Relaxed point defects in SiC (P63mc)

Each is one defect in a periodic cell, named by the atoms that it adds and removes. Nearby atoms may have rearranged, and its site needn't be the most stable one. Unless it was free, the lattice is the bulk crystal's, which may come from another functional.

Zn in place of one Si atom (C54Si53Zn, charge +2), relaxed in r2SCAN:
108
Lattice="9.2355 0 0 4.6177 7.9982 0 0 0 15.1058" pbc="T T T"
C 9.241 1.783 0.489
C 3.075 1.775 0.621
C 6.154 1.778 0.629
C 4.613 4.44 0.631
C 7.691 4.448 0.63
C 10.771 4.442 0.621
C 6.157 7.103 0.631
C 9.233 7.108 0.63
C 12.312 7.107 0.63
Si 3.071 1.799 2.49
Si 6.149 1.812 2.496
Zn 9.255 1.792 2.503
Si 4.614 4.441 2.512
Si 10.785 4.432 2.493
Si 7.683 4.455 2.509
Si 6.159 7.088 2.508
Si 9.227 7.102 2.504
Si 12.334 7.082 2.499
C 3.075 3.554 3.146
C 1.661 0.786 3.209
C 7.545 0.796 3.235
C 4.612 0.873 3.164
C 6.152 3.561 3.152
C 9.213 3.707 3.202
C 4.62 6.212 3.152
C 7.701 6.222 3.159
C 10.76 6.222 3.161
Si 3.083 3.557 5.038
Si 6.165 3.56 5.042
Si 4.626 6.224 5.042
Si 7.704 6.225 5.045
Si 1.551 0.889 5.065
Si 4.625 0.898 5.056
Si 7.704 0.892 5.084
Si 9.241 3.563 5.057
Si 10.786 6.223 5.052
C 0.01 -0.001 5.675
C 1.546 2.672 5.662
C 4.625 2.676 5.665
C 7.701 2.675 5.673
C 3.09 5.335 5.665
C 6.166 5.338 5.668
C 9.245 5.354 5.687
C 7.72 7.995 5.69
C 10.766 7.993 5.692
Si 3.087 0 7.58
Si 6.159 0 7.583
Si 1.545 2.67 7.56
Si 4.622 2.672 7.563
Si 7.699 2.672 7.569
Si 3.086 5.332 7.563
Si 6.162 5.334 7.566
Si 9.241 5.339 7.578
Si 4.625 7.996 7.571
C 1.546 0.893 8.191
C 4.625 0.897 8.197
C 7.704 0.892 8.194
C 3.083 3.557 8.186
C 6.162 3.558 8.19
C 9.243 3.557 8.19
C 4.624 6.222 8.191
C 7.702 6.222 8.198
C 10.786 6.222 8.198
Si 1.543 0.887 10.079
Si 4.619 0.889 10.082
Si 7.696 0.888 10.085
Si 3.081 3.555 10.073
Si 6.155 3.556 10.079
Si 9.237 3.556 10.079
Si 4.619 6.217 10.079
Si 7.699 6.221 10.082
Si 10.777 6.22 10.083
C 3.082 1.777 10.696
C 6.161 1.779 10.706
C 9.239 1.778 10.696
C 4.617 4.442 10.703
C 7.697 4.444 10.699
C 10.778 4.444 10.696
C 6.159 7.108 10.699
C 9.24 7.111 10.705
C 12.319 7.11 10.706
Si 3.076 1.77 12.577
Si 6.147 1.768 12.589
Si 9.23 1.773 12.585
Si 4.611 4.438 12.585
Si 7.689 4.444 12.584
Si 10.769 4.443 12.577
Si 6.155 7.102 12.584
Si 9.23 7.105 12.588
Si 12.301 7.103 12.59
C 1.542 2.666 13.18
C 4.613 2.658 13.21
C 7.69 2.666 13.2
C 6.149 5.326 13.213
C 9.229 5.327 13.211
C 12.307 5.328 13.21
C 4.615 7.99 13.2
C 7.691 7.992 13.212
C 10.768 7.993 13.218
Si 1.542 2.669 15.069
Si 4.612 2.667 15.093
Si 7.684 2.676 15.097
Si 3.076 5.327 15.093
Si 6.149 5.327 15.096
Si 9.228 5.331 15.097
Si 4.619 7.982 15.1
Si 7.692 7.992 15.098
Si 10.769 7.994 15.104

Zn in place of one Si atom (C114Si113Zn, charge -2), relaxed in r2SCAN:
228
Lattice="10.7747 7.9982 0 -1.5392 13.3303 0 3.0785 0 15.1058" pbc="T T T"
Si 0.001 5.32 0.002
Si 3.072 5.326 0.002
Si 6.157 5.334 -0.001
Si 1.539 7.994 0
Si 4.621 8 0
Si 7.705 8.005 0.002
Si -0.002 10.672 0.002
Si 3.074 10.666 0
Si 6.164 10.662 0.001
Si 1.528 13.335 0.002
Si 4.615 13.329 -0.001
Si 7.703 13.325 0.001
Si 3.069 15.992 0
Si 9.237 15.995 -0.001
Si 7.696 18.672 0
C -0.001 1.778 0.47
C 1.541 4.442 0.629
C 4.619 4.443 0.627
C 0 7.106 0.627
C 3.083 7.109 0.626
C 6.159 7.111 0.627
C 9.235 7.109 0.628
C 1.537 9.771 0.626
C 4.614 9.779 0.626
C 7.695 9.778 0.629
C -0.003 12.44 0.629
C 3.075 12.442 0.627
C 6.155 12.443 0.627
C 9.234 12.442 0.629
C 1.539 15.108 0.629
C 4.618 15.107 0.625
C 7.695 15.109 0.625
C 6.156 17.772 0.625
C 9.234 17.772 0.626
Si 1.517 4.442 2.531
Si 4.608 4.436 2.518
Si 0.001 7.108 2.52
Si 3.081 7.113 2.518
Si 6.157 7.111 2.52
Si 9.222 7.131 2.53
Si 1.541 9.771 2.518
Si 4.613 9.776 2.518
Si 7.708 9.757 2.53
Zn 10.774 9.776 2.512
Si 3.075 12.441 2.52
Si 6.166 12.437 2.518
Si 9.26 12.441 2.53
Si 0.009 12.462 2.531
Si 1.526 15.085 2.53
Si 4.622 15.102 2.517
Si 7.698 15.114 2.517
Si 6.15 17.772 2.517
Si 9.234 17.785 2.517
C 3.078 3.551 3.141
C 1.554 6.241 3.142
C 4.618 6.217 3.141
C 7.683 6.199 3.141
C -0.003 8.888 3.141
C 3.079 8.887 3.14
C 6.132 8.889 3.141
C 1.548 11.53 3.142
C 4.619 11.555 3.141
C 7.698 11.554 3.14
C 3.103 14.217 3.142
C 6.164 14.22 3.14
C 9.224 14.241 3.141
C 4.615 16.878 3.141
C 7.692 16.89 3.14
C 9.232 19.552 3.14
C 1.656 0.82 3.191
C 9.117 8.82 3.19
C 10.776 11.689 3.191
Si 1.55 0.882 5.006
Si 3.071 3.549 5.023
Si 1.538 6.224 5.027
Si 4.616 6.219 5.027
Si 7.691 6.224 5.027
Si 0 8.892 5.027
Si 3.079 8.888 5.026
Si 6.157 8.884 5.027
Si 9.224 8.882 5.005
Si 7.707 11.548 5.022
Si 1.542 11.555 5.028
Si 4.622 11.552 5.027
Si 10.777 11.566 5.006
Si 3.079 14.213 5.028
Si 6.164 14.217 5.027
Si 9.242 14.222 5.027
Si 4.614 16.881 5.027
Si 7.696 16.89 5.026
Si 9.234 19.561 5.022
C 1.539 2.665 5.654
C 4.618 2.663 5.655
C 3.079 5.332 5.654
C 6.154 5.327 5.656
C 1.54 8.005 5.656
C 4.615 7.997 5.656
C 7.682 7.991 5.676
C 10.773 7.999 5.654
C -0.001 10.666 5.655
C 3.083 10.663 5.656
C 6.16 10.664 5.654
C 9.239 10.665 5.654
C 1.553 13.322 5.676
C 4.625 13.33 5.655
C 7.702 13.331 5.654
C 10.778 13.347 5.676
C 6.158 15.996 5.653
C 9.234 16.002 5.656
C 7.694 18.664 5.654
Si 1.539 2.664 7.537
Si 4.615 2.663 7.545
Si 3.077 5.33 7.544
Si 6.155 5.329 7.546
Si 1.54 8 7.546
Si 4.617 7.998 7.546
Si 7.691 7.995 7.549
Si 10.775 8 7.536
Si 3.079 10.665 7.546
Si 6.161 10.664 7.544
Si 9.24 10.662 7.537
Si 1.544 13.328 7.55
Si 4.621 13.33 7.546
Si 7.701 13.328 7.544
Si 10.777 13.335 7.55
Si 6.156 15.995 7.545
Si 9.235 15.998 7.547
Si 7.694 18.664 7.544
Si 10.774 18.666 7.544
C 3.078 3.555 8.179
C 6.156 3.552 8.178
C 1.543 6.225 8.184
C 4.617 6.222 8.179
C 7.693 6.217 8.184
C 3.079 8.889 8.181
C 6.154 8.889 8.184
C 9.233 8.885 8.18
C 12.315 8.885 8.18
C 1.54 11.55 8.184
C 4.621 11.552 8.179
C 7.7 11.552 8.179
C 10.776 11.554 8.18
C 3.083 14.218 8.184
C 6.161 14.218 8.178
C 9.235 14.222 8.184
C 7.694 16.885 8.179
C 10.774 16.887 8.179
C 9.233 19.551 8.178
Si 3.079 3.552 10.065
Si 6.154 3.552 10.065
Si 1.541 6.221 10.066
Si 4.616 6.22 10.065
Si 7.694 6.219 10.068
Si 3.078 8.888 10.068
Si 6.156 8.887 10.067
Si 9.235 8.886 10.063
Si 12.316 8.887 10.065
Si 1.539 11.555 10.066
Si 4.619 11.553 10.065
Si 7.698 11.552 10.065
Si 10.778 11.552 10.064
Si 3.078 14.219 10.068
Si 6.158 14.217 10.065
Si 9.236 14.218 10.068
Si 7.694 16.884 10.066
Si 10.774 16.887 10.066
Si 9.234 19.552 10.063
C 3.079 1.777 10.694
C 4.617 4.446 10.69
C 7.693 4.441 10.694
C 3.079 7.112 10.695
C 6.155 7.109 10.694
C 9.232 7.107 10.694
C 1.539 9.777 10.695
C 4.618 9.776 10.695
C 7.695 9.775 10.694
C 10.772 9.773 10.689
C 3.082 12.439 10.691
C 6.159 12.44 10.693
C 9.237 12.441 10.694
C 12.316 12.445 10.69
C 4.622 15.104 10.69
C 7.697 15.107 10.693
C 10.775 15.11 10.693
C 9.233 17.773 10.692
C 10.77 20.437 10.689
Si 3.077 1.776 12.595
Si 4.621 4.441 12.58
Si 7.696 4.443 12.584
Si 3.078 7.104 12.585
Si 6.158 7.108 12.584
Si 9.237 7.111 12.584
Si 1.538 9.774 12.585
Si 4.615 9.773 12.584
Si 7.695 9.776 12.583
Si 10.773 9.779 12.578
Si 3.074 12.438 12.58
Si 6.152 12.442 12.584
Si 9.234 12.441 12.584
Si 12.31 12.44 12.579
Si 4.618 15.109 12.58
Si 7.694 15.107 12.583
Si 10.774 15.106 12.583
Si 9.235 17.773 12.582
Si 10.776 20.437 12.579
C 4.633 2.674 13.187
C 3.078 5.329 13.206
C 6.159 5.334 13.208
C 9.235 5.332 13.207
C 4.617 7.996 13.209
C 7.695 7.999 13.209
C 10.774 7.999 13.205
C 3.078 10.659 13.208
C 6.154 10.663 13.208
C 9.23 10.665 13.208
C 12.297 10.673 13.187
C 1.537 13.311 13.187
C 4.615 13.329 13.206
C 7.693 13.33 13.207
C 10.771 13.333 13.207
C 6.159 15.996 13.207
C 9.234 15.996 13.206
C 12.313 15.994 13.207
C 10.772 18.658 13.207
Si 3.077 0.022 15.098
Si 4.598 2.654 15.098
Si 12.332 10.654 15.097
Si 9.235 15.996 15.103

Ni in place of one Si atom (C54NiSi53, charge -2, atomic moments summing to 1.6 μB), loosely relaxed in r2SCAN:
108
Lattice="9.2355 0 0 4.6177 7.9982 0 0 0 15.1058" pbc="T T T"
Si 10.741 2.648 0.01
Si 4.614 2.661 0.003
Si 7.721 2.652 0.011
Si 9.228 5.324 0.01
Si 6.158 5.353 0.015
Si 12.306 5.352 0.012
Si 7.668 7.977 0.012
Si 10.792 7.979 0.01
C 3.075 1.774 0.621
C 6.157 1.774 0.621
C 4.615 4.441 0.623
C 7.69 4.437 0.626
C 10.774 4.437 0.625
C 9.233 7.108 0.627
C 9.229 1.851 0.663
C 6.225 7.057 0.676
C 12.242 7.063 0.675
Si 3.073 1.774 2.503
Si 6.165 1.773 2.503
Si 9.237 1.776 2.482
Si 7.705 4.446 2.509
Si 10.769 4.446 2.511
Si 4.619 4.451 2.504
Si 6.16 7.107 2.488
Si 9.237 7.101 2.513
Si 12.316 7.108 2.488
C 1.543 0.89 3.143
C 4.622 0.892 3.139
C 7.701 0.89 3.142
C 3.083 3.556 3.14
C 6.161 3.557 3.139
C 4.622 6.223 3.144
C 9.241 3.562 3.165
C 7.707 6.22 3.167
C 10.773 6.219 3.166
Si 1.548 0.895 5.015
Si 4.625 0.894 5.02
Si 7.704 0.894 5.015
Si 3.085 3.561 5.021
Si 6.166 3.561 5.021
Si 9.243 3.566 5.029
Si 4.625 6.226 5.015
Si 7.71 6.223 5.029
Si 10.776 6.223 5.029
C 0.011 0.009 5.652
C 3.089 0.009 5.658
C 6.167 0.01 5.657
C 1.551 2.674 5.658
C 4.629 2.675 5.656
C 7.705 2.674 5.658
C 3.09 5.34 5.657
C 6.166 5.34 5.658
C 9.246 5.34 5.672
Si 0.007 0.007 7.543
Si 3.086 0.006 7.547
Si 6.163 0.006 7.546
Si 1.545 2.674 7.547
Si 4.624 2.673 7.549
Si 7.703 2.674 7.547
Si 3.083 5.339 7.547
Si 6.164 5.338 7.547
Si 9.243 5.338 7.549
C 1.544 0.894 8.174
C 4.622 0.894 8.182
C 7.7 0.894 8.175
C 3.083 3.56 8.183
C 6.161 3.559 8.184
C 9.24 3.564 8.177
C 4.621 6.225 8.175
C 7.704 6.224 8.176
C 10.776 6.224 8.178
Si 1.536 0.891 10.068
Si 4.618 0.89 10.077
Si 7.7 0.89 10.07
Si 3.078 3.557 10.077
Si 6.157 3.557 10.078
Si 9.235 3.559 10.067
Si 4.618 6.227 10.07
Si 7.698 6.222 10.067
Si 10.772 6.222 10.069
C 3.076 1.777 10.697
C 6.155 1.776 10.696
C 9.233 1.795 10.668
C 4.615 4.445 10.697
C 7.695 4.445 10.695
C 10.771 4.444 10.696
C 6.167 7.103 10.669
C 9.232 7.108 10.696
C 12.299 7.102 10.671
Si 3.066 1.771 12.6
Si 6.16 1.773 12.599
Si 9.229 1.753 12.579
Si 4.614 4.449 12.6
Si 7.686 4.44 12.599
Si 10.773 4.44 12.599
Si 6.129 7.121 12.581
Si 9.23 7.109 12.601
Si 12.328 7.121 12.582
C 9.224 0.001 13.05
C 4.609 2.66 13.207
C 7.692 2.661 13.208
C 10.763 2.66 13.208
C 6.148 5.333 13.209
C 9.226 5.326 13.211
C 12.306 5.33 13.21
C 7.684 7.99 13.21
C 10.769 7.991 13.209
Ni 4.615 7.981 15.065

Ni in place of one Si atom (C54NiSi53, atomic moments summing to 1.5 μB), relaxed in r2SCAN:
108
Lattice="9.2355 0 0 4.6177 7.9982 0 0 0 15.1058" pbc="T T T"
C 9.245 1.781 0.549
C 3.079 1.778 0.618
C 6.163 1.781 0.624
C 4.617 4.441 0.624
C 7.694 4.446 0.623
C 10.775 4.443 0.618
C 6.158 7.103 0.623
C 9.238 7.11 0.624
C 12.32 7.11 0.623
Si 3.064 1.787 2.497
Si 6.164 1.805 2.503
Ni 9.241 1.782 2.509
Si 4.614 4.44 2.512
Si 10.771 4.432 2.5
Si 7.692 4.453 2.51
Si 6.161 7.097 2.508
Si 9.231 7.107 2.51
Si 12.336 7.099 2.504
C 4.62 0.887 3.145
C 3.074 3.555 3.138
C 6.156 3.566 3.142
C 4.624 6.214 3.142
C 7.699 6.224 3.142
C 10.774 6.225 3.144
C 1.575 0.83 3.168
C 7.659 0.862 3.191
C 9.208 3.621 3.166
Si 1.536 0.889 5.04
Si 4.62 0.894 5.038
Si 3.076 3.555 5.029
Si 6.16 3.559 5.032
Si 9.231 3.556 5.035
Si 4.621 6.222 5.033
Si 7.701 6.225 5.03
Si 10.777 6.224 5.037
Si 7.703 0.895 5.06
C 0.006 0.001 5.665
C 3.089 0.003 5.664
C 6.158 0.004 5.667
C 4.622 2.674 5.655
C 7.698 2.674 5.666
C 10.776 2.671 5.655
C 3.084 5.335 5.654
C 6.164 5.338 5.656
C 9.241 5.343 5.663
Si 1.541 2.669 7.55
Si 0.005 0.002 7.557
Si 3.083 0.002 7.557
Si 6.159 0.002 7.558
Si 4.62 2.671 7.55
Si 7.698 2.672 7.556
Si 3.082 5.335 7.55
Si 6.161 5.336 7.551
Si 9.239 5.337 7.555
C 1.541 0.891 8.182
C 4.619 0.893 8.182
C 7.698 0.891 8.182
C 3.078 3.556 8.179
C 6.157 3.557 8.182
C 9.236 3.557 8.182
C 4.619 6.221 8.181
C 7.697 6.221 8.184
C 10.777 6.222 8.183
Si 1.539 0.888 10.071
Si 4.617 0.888 10.069
Si 7.696 0.888 10.071
Si 3.078 3.554 10.068
Si 6.155 3.555 10.07
Si 9.235 3.554 10.069
Si 4.617 6.219 10.069
Si 7.696 6.221 10.07
Si 10.774 6.22 10.07
C 3.077 1.775 10.693
C 6.154 1.775 10.693
C 9.233 1.775 10.693
C 4.614 4.441 10.694
C 7.693 4.442 10.691
C 10.773 4.442 10.691
C 6.155 7.106 10.693
C 9.233 7.108 10.694
C 12.311 7.107 10.693
Si 3.076 1.773 12.58
Si 6.153 1.774 12.581
Si 9.233 1.773 12.584
Si 4.614 4.439 12.582
Si 7.692 4.441 12.579
Si 10.772 4.441 12.578
Si 6.154 7.105 12.581
Si 9.233 7.106 12.583
Si 12.311 7.105 12.581
C 1.538 2.664 13.193
C 4.612 2.659 13.205
C 7.687 2.663 13.196
C 6.15 5.325 13.204
C 9.229 5.326 13.205
C 12.307 5.326 13.205
C 4.612 7.987 13.197
C 7.69 7.991 13.206
C 10.77 7.992 13.208
Si 6.159 0 15.102
Si 1.539 2.664 15.089
Si 4.617 2.662 15.097
Si 7.701 2.67 15.096
Si 3.077 5.33 15.096
Si 6.155 5.329 15.096
Si 9.231 5.33 15.098
Si 4.625 7.997 15.098
Si 7.693 7.994 15.099

Ni in place of one Si atom (C54NiSi53, charge -4, atomic moments summing to 1.1 μB), relaxed in r2SCAN:
108
Lattice="9.2355 0 0 4.6177 7.9982 0 0 0 15.1058" pbc="T T T"
Si 9.241 0.026 0.017
Si 4.616 2.652 0.008
Si 7.727 2.651 0.013
Si 6.161 5.328 0.003
Si 9.231 5.319 0.007
Si 12.305 5.33 0.008
Si 7.686 7.993 0.007
Si 10.779 7.995 0.01
C 9.248 1.781 0.469
C 3.078 1.776 0.622
C 6.161 1.778 0.628
C 4.616 4.439 0.624
C 7.691 4.443 0.62
C 10.776 4.441 0.621
C 6.157 7.099 0.621
C 9.236 7.106 0.628
C 12.318 7.106 0.628
Si 3.044 1.754 2.528
Si 6.193 1.768 2.537
Ni 9.231 1.778 2.495
Si 4.614 4.444 2.523
Si 7.73 4.43 2.528
Si 10.732 4.432 2.527
Si 6.154 7.149 2.528
Si 9.23 7.107 2.531
Si 12.324 7.15 2.537
C 4.62 0.9 3.139
C 3.073 3.558 3.133
C 6.156 3.565 3.137
C 4.622 6.22 3.139
C 7.688 6.223 3.132
C 10.783 6.224 3.138
C 1.614 0.825 3.173
C 7.623 0.846 3.198
C 9.217 3.665 3.172
Si 1.534 0.9 4.982
Si 4.623 0.894 5.026
Si 7.705 0.904 4.997
Si 3.073 3.563 5.019
Si 6.17 3.565 5.019
Si 9.233 3.563 4.982
Si 4.623 6.243 5.019
Si 7.708 6.24 5.015
Si 10.773 6.241 5.024
C 3.091 0.017 5.678
C 6.159 0.015 5.684
C 9.243 0.016 5.666
C 4.625 2.684 5.656
C 7.702 2.684 5.665
C 10.779 2.682 5.656
C 12.322 5.349 5.656
C 6.166 5.35 5.655
C 9.245 5.355 5.677
Si 0.006 0.01 7.545
Si 3.089 0.009 7.548
Si 4.62 2.674 7.549
Si 7.702 2.676 7.544
Si 10.777 2.675 7.538
Si 6.163 5.342 7.548
Si 9.243 5.347 7.547
Si 12.316 5.341 7.549
Si 6.154 0.005 7.555
C 1.542 0.895 8.186
C 4.619 0.896 8.19
C 7.699 0.894 8.184
C 3.08 3.56 8.181
C 6.159 3.56 8.182
C 9.239 3.561 8.186
C 4.62 6.225 8.182
C 7.698 6.226 8.189
C 10.779 6.225 8.19
Si 1.534 0.884 10.071
Si 4.62 0.886 10.066
Si 7.697 0.885 10.068
Si 6.156 3.549 10.067
Si 9.233 3.545 10.071
Si 3.079 3.55 10.065
Si 4.617 6.217 10.067
Si 7.693 6.214 10.07
Si 10.777 6.217 10.067
C 3.079 1.765 10.689
C 6.152 1.766 10.692
C 9.233 1.766 10.701
C 4.615 4.434 10.695
C 7.694 4.435 10.69
C 10.772 4.437 10.689
C 6.157 7.098 10.691
C 9.233 7.099 10.695
C 12.308 7.098 10.692
Si 3.072 1.77 12.577
Si 6.154 1.771 12.58
Si 9.231 1.764 12.606
Si 4.613 4.431 12.584
Si 7.688 4.426 12.579
Si 10.772 4.427 12.577
Si 6.146 7.097 12.579
Si 9.228 7.096 12.585
Si 12.315 7.096 12.58
C 1.55 2.661 13.185
C 4.609 2.651 13.207
C 7.672 2.658 13.19
C 3.07 5.317 13.206
C 6.148 5.316 13.203
C 9.228 5.314 13.205
C 4.608 7.963 13.191
C 7.687 7.984 13.206
C 10.767 7.983 13.207
Si 10.749 2.648 15.104

Ni in place of one Si atom (C54NiSi53, charge -3, atomic moments summing to 0.9 μB), relaxed in r2SCAN:
108
Lattice="9.2355 0 0 4.6177 7.9982 0 0 0 15.1058" pbc="T T T"
Si 3.068 0.001 0.013
Si 6.161 0.003 0.017
Si 9.241 0.031 0.023
Si 4.616 2.658 0.015
Si 7.726 2.658 0.019
Si 10.75 2.654 0.003
Si 6.16 5.334 0.011
Si 9.23 5.325 0.013
Si 12.305 5.336 0.014
C 9.247 1.786 0.469
C 3.078 1.781 0.621
C 6.161 1.784 0.628
C 4.616 4.444 0.625
C 7.691 4.448 0.621
C 10.776 4.445 0.619
C 6.157 7.105 0.622
C 9.235 7.111 0.627
C 12.319 7.112 0.628
Si 3.046 1.754 2.527
Si 6.19 1.768 2.537
Ni 9.233 1.78 2.497
Si 4.614 4.444 2.525
Si 7.728 4.432 2.529
Si 10.733 4.434 2.526
Si 6.155 7.148 2.529
Si 9.23 7.107 2.531
Si 12.322 7.149 2.536
C 4.619 0.899 3.139
C 3.072 3.557 3.131
C 6.156 3.563 3.137
C 4.621 6.22 3.138
C 7.689 6.222 3.133
C 10.783 6.223 3.138
C 1.614 0.824 3.171
C 7.622 0.846 3.195
C 9.217 3.664 3.171
Si 1.535 0.895 4.979
Si 4.623 0.889 5.022
Si 7.705 0.899 4.992
Si 3.074 3.558 5.013
Si 6.169 3.561 5.014
Si 9.233 3.559 4.979
Si 4.623 6.237 5.014
Si 7.708 6.234 5.012
Si 10.773 6.235 5.019
C 0.007 0.009 5.662
C 3.091 0.012 5.677
C 6.158 0.009 5.682
C 4.625 2.679 5.656
C 7.702 2.678 5.661
C 10.78 2.677 5.654
C 3.086 5.343 5.655
C 6.166 5.344 5.655
C 9.245 5.35 5.678
Si 0.006 0.009 7.534
Si 3.087 0.006 7.541
Si 6.156 0.005 7.546
Si 4.622 2.672 7.54
Si 7.703 2.674 7.534
Si 10.775 2.672 7.529
Si 6.164 5.341 7.539
Si 9.241 5.345 7.541
Si 12.317 5.34 7.539
C 1.541 0.895 8.185
C 4.62 0.896 8.193
C 7.699 0.895 8.186
C 3.079 3.559 8.181
C 6.159 3.561 8.184
C 9.238 3.56 8.186
C 4.62 6.226 8.182
C 7.698 6.226 8.19
C 10.779 6.225 8.193
Si 1.537 0.891 10.068
Si 4.616 0.891 10.07
Si 7.697 0.892 10.069
Si 3.076 3.556 10.067
Si 6.156 3.557 10.068
Si 9.235 3.554 10.069
Si 4.617 6.223 10.067
Si 7.695 6.223 10.068
Si 10.774 6.222 10.07
C 3.078 1.775 10.692
C 6.152 1.776 10.693
C 9.233 1.776 10.703
C 4.614 4.443 10.699
C 7.693 4.445 10.694
C 10.772 4.446 10.692
C 6.155 7.108 10.694
C 9.232 7.109 10.698
C 12.309 7.108 10.694
Si 3.075 1.781 12.587
Si 6.153 1.781 12.589
Si 9.23 1.773 12.619
Si 4.612 4.44 12.595
Si 7.687 4.436 12.59
Si 10.775 4.439 12.587
Si 6.145 7.106 12.59
Si 9.231 7.107 12.594
Si 12.314 7.105 12.59
C 1.549 2.671 13.185
C 4.61 2.661 13.209
C 7.672 2.67 13.191
C 6.148 5.326 13.206
C 9.227 5.325 13.206
C 12.306 5.327 13.208
C 4.608 7.972 13.191
C 7.687 7.994 13.207
C 10.768 7.995 13.209

Ni in place of one Si atom (C54NiSi53, charge -1, atomic moments summing to 2.2 μB), relaxed in r2SCAN:
108
Lattice="9.2355 0 0 4.6177 7.9982 0 0 0 15.1058" pbc="T T T"
Si 4.616 2.665 -0.001
Si 7.705 2.66 0.002
Si 10.761 2.654 -0.001
Si 6.157 5.34 0.002
Si 9.228 5.326 0.001
Si 7.681 7.992 -0.002
Ni 13.845 7.991 0.004
C 3.079 1.778 0.621
C 6.156 1.777 0.622
C 4.617 4.443 0.623
C 7.692 4.44 0.625
C 10.772 4.439 0.626
C 9.232 7.108 0.626
C 9.232 1.855 0.654
C 6.223 7.066 0.655
C 12.238 7.065 0.658
Si 3.078 1.778 2.505
Si 6.161 1.777 2.506
Si 9.238 1.782 2.502
Si 4.619 4.449 2.507
Si 7.701 4.447 2.509
Si 10.773 4.446 2.511
Si 6.162 7.111 2.503
Si 9.236 7.108 2.512
Si 12.311 7.109 2.506
C 1.544 0.893 3.142
C 4.621 0.893 3.14
C 7.701 0.892 3.141
C 3.083 3.558 3.14
C 6.161 3.558 3.139
C 4.622 6.225 3.141
C 9.239 3.565 3.155
C 7.705 6.221 3.156
C 10.772 6.221 3.156
Si 1.547 0.895 5.022
Si 4.624 0.895 5.025
Si 7.703 0.894 5.022
Si 3.085 3.561 5.025
Si 6.164 3.561 5.024
Si 9.241 3.564 5.031
Si 4.624 6.227 5.022
Si 7.705 6.225 5.031
Si 10.779 6.225 5.031
C 0.01 0.009 5.653
C 3.089 0.009 5.657
C 6.166 0.01 5.657
C 1.55 2.675 5.656
C 4.628 2.675 5.656
C 7.705 2.674 5.655
C 3.089 5.34 5.657
C 6.165 5.34 5.655
C 9.245 5.341 5.664
Si 0.006 0.006 7.546
Si 3.085 0.005 7.549
Si 6.163 0.006 7.549
Si 1.545 2.672 7.548
Si 4.624 2.672 7.549
Si 7.702 2.672 7.547
Si 3.085 5.338 7.548
Si 6.163 5.338 7.547
Si 9.242 5.338 7.549
C 1.544 0.893 8.177
C 4.622 0.893 8.182
C 7.7 0.893 8.177
C 3.082 3.559 8.182
C 6.161 3.559 8.181
C 9.239 3.56 8.178
C 4.622 6.224 8.177
C 7.701 6.223 8.178
C 10.777 6.223 8.178
Si 1.537 0.887 10.069
Si 4.619 0.889 10.073
Si 7.699 0.888 10.07
Si 3.079 3.556 10.073
Si 6.157 3.556 10.072
Si 9.235 3.556 10.068
Si 4.618 6.224 10.07
Si 7.697 6.221 10.068
Si 10.774 6.22 10.068
C 3.076 1.776 10.693
C 6.156 1.776 10.694
C 9.233 1.783 10.683
C 4.616 4.443 10.695
C 7.695 4.442 10.694
C 10.771 4.442 10.693
C 6.161 7.104 10.683
C 9.233 7.107 10.693
C 12.305 7.104 10.682
Si 3.072 1.772 12.589
Si 6.156 1.773 12.59
Si 9.231 1.762 12.588
Si 4.614 4.444 12.591
Si 7.69 4.438 12.59
Si 10.771 4.438 12.59
Si 6.142 7.111 12.588
Si 9.23 7.108 12.59
Si 12.317 7.11 12.586
C 13.844 7.99 13.12
C 4.61 2.66 13.207
C 7.69 2.661 13.206
C 10.767 2.659 13.206
C 6.151 5.326 13.207
C 9.228 5.326 13.207
C 12.305 5.325 13.206
C 7.689 7.992 13.206
C 10.766 7.992 13.206
Si 12.31 5.336 15.104
Si 10.777 7.993 15.103
